Relaxed structures from a DFT study of a free-standing (-111) film of 5 cation layers cut from monoclinic (P21/c) HfO2; with 3 HCl taken up on each face per 44 Å² cell

They can include metastable forms, forms that only their symmetry keeps from distorting, and reference structures, such as a clean host or a free molecule. Many lattices were held, and may come from another functional. Learned potentials proposed many of the starting structures, and made any amorphous part.

A film (6 Cl, 6 H, 20 Hf and 40 O atoms), relaxed in r2SCAN+rVV10:
72
Lattice="6.6928 0 0 3.2212 6.5086 0 0 0 32.2" pbc="T T F"
Cl 4.324 4.787 6.979
Cl 5.147 1.293 7.182
H 1.946 0.024 7.284
H 3.171 1.054 7.421
O 2.271 0.827 7.776
Cl 8.153 4.142 8.042
H 6.648 0.125 8.17
O 0.145 0.052 9.137
O 5.517 3.492 9.265
Hf 3.681 4.362 9.384
Hf 5.308 1.538 9.723
O 3.363 2.384 9.675
Hf 2.079 0.865 9.927
O 7.203 6.45 9.936
Hf 7.003 4.461 10.219
O 7.292 2.194 10.513
O 5.036 5.411 10.704
O 2.291 4.572 10.961
O 5.124 1.801 11.748
O 2.339 1.089 12.102
O 6.808 4.183 12.298
Hf 7.05 1.98 12.623
O 3.393 6.476 12.795
Hf 5.317 5.6 12.887
Hf 8.802 4.907 12.997
O 4.029 4.02 13.116
Hf 3.837 1.997 13.311
O 7.3 6.313 13.611
O 1.862 2.924 13.813
O 5.763 2.141 14.204
O 5.131 5.973 14.871
O 9.04 5.188 15.224
O 3.599 1.771 15.444
Hf 7.074 6.092 15.748
O 6.869 4.072 15.91
Hf 2.109 3.188 16.002
Hf 5.576 2.506 16.198
O 0.816 1.622 16.291
Hf 3.831 6.111 16.452
O 4.085 3.923 16.756
O 5.337 0.507 16.976
O 5.774 6.229 17.329
O 1.922 3.554 17.997
O 5.823 2.77 18.388
O 3.606 5.89 18.589
Hf 3.848 3.698 18.889
O 3.656 1.675 19.084
Hf 5.575 0.787 19.203
Hf 2.367 0.095 19.313
O 7.512 5.728 19.406
Hf 7.327 3.715 19.577
O 0.876 1.512 19.902
O 5.346 4.606 20.098
O 2.561 3.895 20.452
O 5.393 1.123 21.239
O 2.648 0.284 21.496
O 7.085 3.501 21.687
Hf 0.681 1.234 21.981
Hf 5.605 4.831 22.273
O 3.702 5.754 22.264
O 4.321 3.311 22.525
Hf 2.376 4.157 22.477
Hf 4.003 1.333 22.816
O 2.167 2.204 22.935
O 7.539 5.643 23.062
H 7.728 5.571 24.03
Cl 6.223 1.553 24.158
O 5.413 4.869 24.423
H 4.513 4.642 24.779
H 5.738 5.672 24.915
Cl 2.536 4.401 25.019
Cl 3.36 0.908 25.221

A film (6 Cl, 6 H, 20 Hf and 40 O atoms), relaxed in r2SCAN+rVV10:
72
Lattice="6.6928 0 0 3.2212 6.5086 0 0 0 32.3" pbc="T T F"
Cl 4.267 4.417 7.012
H 5.058 2.417 7.237
H 4.309 1.064 7.294
Cl 2.21 0.97 7.446
O 5.142 1.497 7.586
Cl 8.114 4.246 8.096
H 0.09 0.177 8.157
O 0.096 0.069 9.128
O 5.528 3.496 9.345
Hf 3.676 4.384 9.438
Hf 5.317 1.557 9.839
O 3.373 2.439 9.831
Hf 2.086 0.9 9.907
O 7.193 6.493 9.929
Hf 6.996 4.508 10.275
O 7.302 2.199 10.572
O 5.033 5.462 10.731
O 8.967 4.651 11.009
O 5.146 1.778 11.833
O 2.35 1.104 12.171
O 6.808 4.203 12.348
Hf 7.075 1.995 12.687
Hf 5.323 5.626 12.943
O 3.405 6.496 12.887
O 4.031 4.033 13.127
Hf 8.809 4.928 13.055
Hf 3.842 2.015 13.378
O 7.31 6.326 13.678
O 1.871 2.951 13.877
O 5.773 2.182 14.264
O 5.146 5.956 14.934
O 9.053 5.195 15.288
O 3.608 1.781 15.502
Hf 7.087 6.098 15.81
O 6.885 4.083 15.998
Hf 2.12 3.199 16.071
O 0.827 1.626 16.335
Hf 5.589 2.514 16.26
Hf 3.844 6.118 16.515
O 4.097 3.928 16.824
O 5.349 0.516 17.039
O 5.784 6.252 17.39
O 1.937 3.543 18.067
O 5.836 2.771 18.455
O 3.618 5.893 18.65
Hf 3.86 3.699 18.957
O 3.67 1.677 19.161
Hf 5.588 0.789 19.269
Hf 2.38 0.097 19.378
O 7.523 5.727 19.461
Hf 7.339 3.715 19.644
O 0.888 1.512 19.971
O 5.358 4.609 20.164
O 2.572 3.903 20.52
O 5.406 1.117 21.307
O 2.661 0.283 21.563
O 7.097 3.501 21.753
Hf 0.694 1.233 22.049
Hf 5.616 4.831 22.342
O 3.715 5.754 22.338
Hf 2.388 4.157 22.545
O 4.333 3.309 22.589
Hf 4.015 1.332 22.883
O 2.179 2.204 23.002
O 7.551 5.642 23.131
H 7.74 5.57 24.098
Cl 6.234 1.555 24.226
O 5.427 4.864 24.493
H 4.526 4.638 24.847
H 5.751 5.668 24.984
Cl 2.55 4.4 25.086
Cl 3.37 0.907 25.288

A film (6 Cl, 6 H, 20 Hf and 40 O atoms), relaxed in r2SCAN+rVV10:
72
Lattice="6.6928 0 0 3.2212 6.5086 0 0 0 32.2" pbc="T T F"
Cl 4.332 4.806 6.995
Cl 5.155 1.314 7.199
H 1.952 0.043 7.3
H 3.177 1.073 7.437
O 2.277 0.847 7.792
Cl 8.161 4.161 8.058
H 6.655 0.143 8.187
O 0.151 0.07 9.154
O 5.523 3.508 9.283
Hf 3.687 4.38 9.401
Hf 5.315 1.555 9.742
O 3.369 2.402 9.694
Hf 2.086 0.882 9.944
O 7.209 6.467 9.951
Hf 7.01 4.478 10.236
O 7.299 2.211 10.532
O 5.042 5.428 10.722
O 2.297 4.591 10.979
O 5.13 1.812 11.767
O 2.345 1.104 12.121
O 6.815 4.197 12.315
Hf 7.056 1.995 12.643
O 3.4 6.49 12.82
Hf 5.324 5.614 12.904
Hf 8.809 4.919 13.017
O 4.035 4.034 13.129
Hf 3.843 2.012 13.331
O 7.306 6.326 13.631
O 1.868 2.938 13.834
O 5.768 2.159 14.224
O 5.139 5.978 14.891
O 9.047 5.196 15.246
O 3.605 1.781 15.465
Hf 7.081 6.101 15.766
O 6.875 4.081 15.931
Hf 2.113 3.198 16.034
Hf 5.58 2.52 16.22
O 0.821 1.629 16.314
Hf 3.841 6.116 16.471
O 4.087 3.93 16.785
O 5.344 0.516 16.996
O 5.783 6.233 17.348
O 1.918 3.568 18.028
O 5.829 2.779 18.408
O 3.613 5.895 18.609
Hf 3.846 3.702 18.926
O 3.658 1.676 19.099
Hf 5.585 0.795 19.197
Hf 2.374 0.089 19.334
O 7.524 5.736 19.43
Hf 7.324 3.726 19.619
O 0.884 1.52 19.923
O 5.35 4.606 20.126
O 2.556 3.881 20.492
O 5.402 1.169 21.232
O 2.661 0.276 21.506
O 7.086 3.533 21.751
Hf 0.69 1.237 21.991
O 3.688 5.762 22.262
Hf 5.603 4.863 22.364
Hf 2.376 4.167 22.526
O 4.322 3.332 22.564
Hf 4.036 1.353 22.768
O 2.185 2.181 22.93
O 7.591 5.726 23.096
H 7.689 5.537 24.06
Cl 6.222 1.527 24.178
Cl 5.402 5.106 24.809
O 3.508 1.275 24.966
Cl 2.263 4.174 25.068
H 2.922 0.522 25.198
H 3.038 2.105 25.205
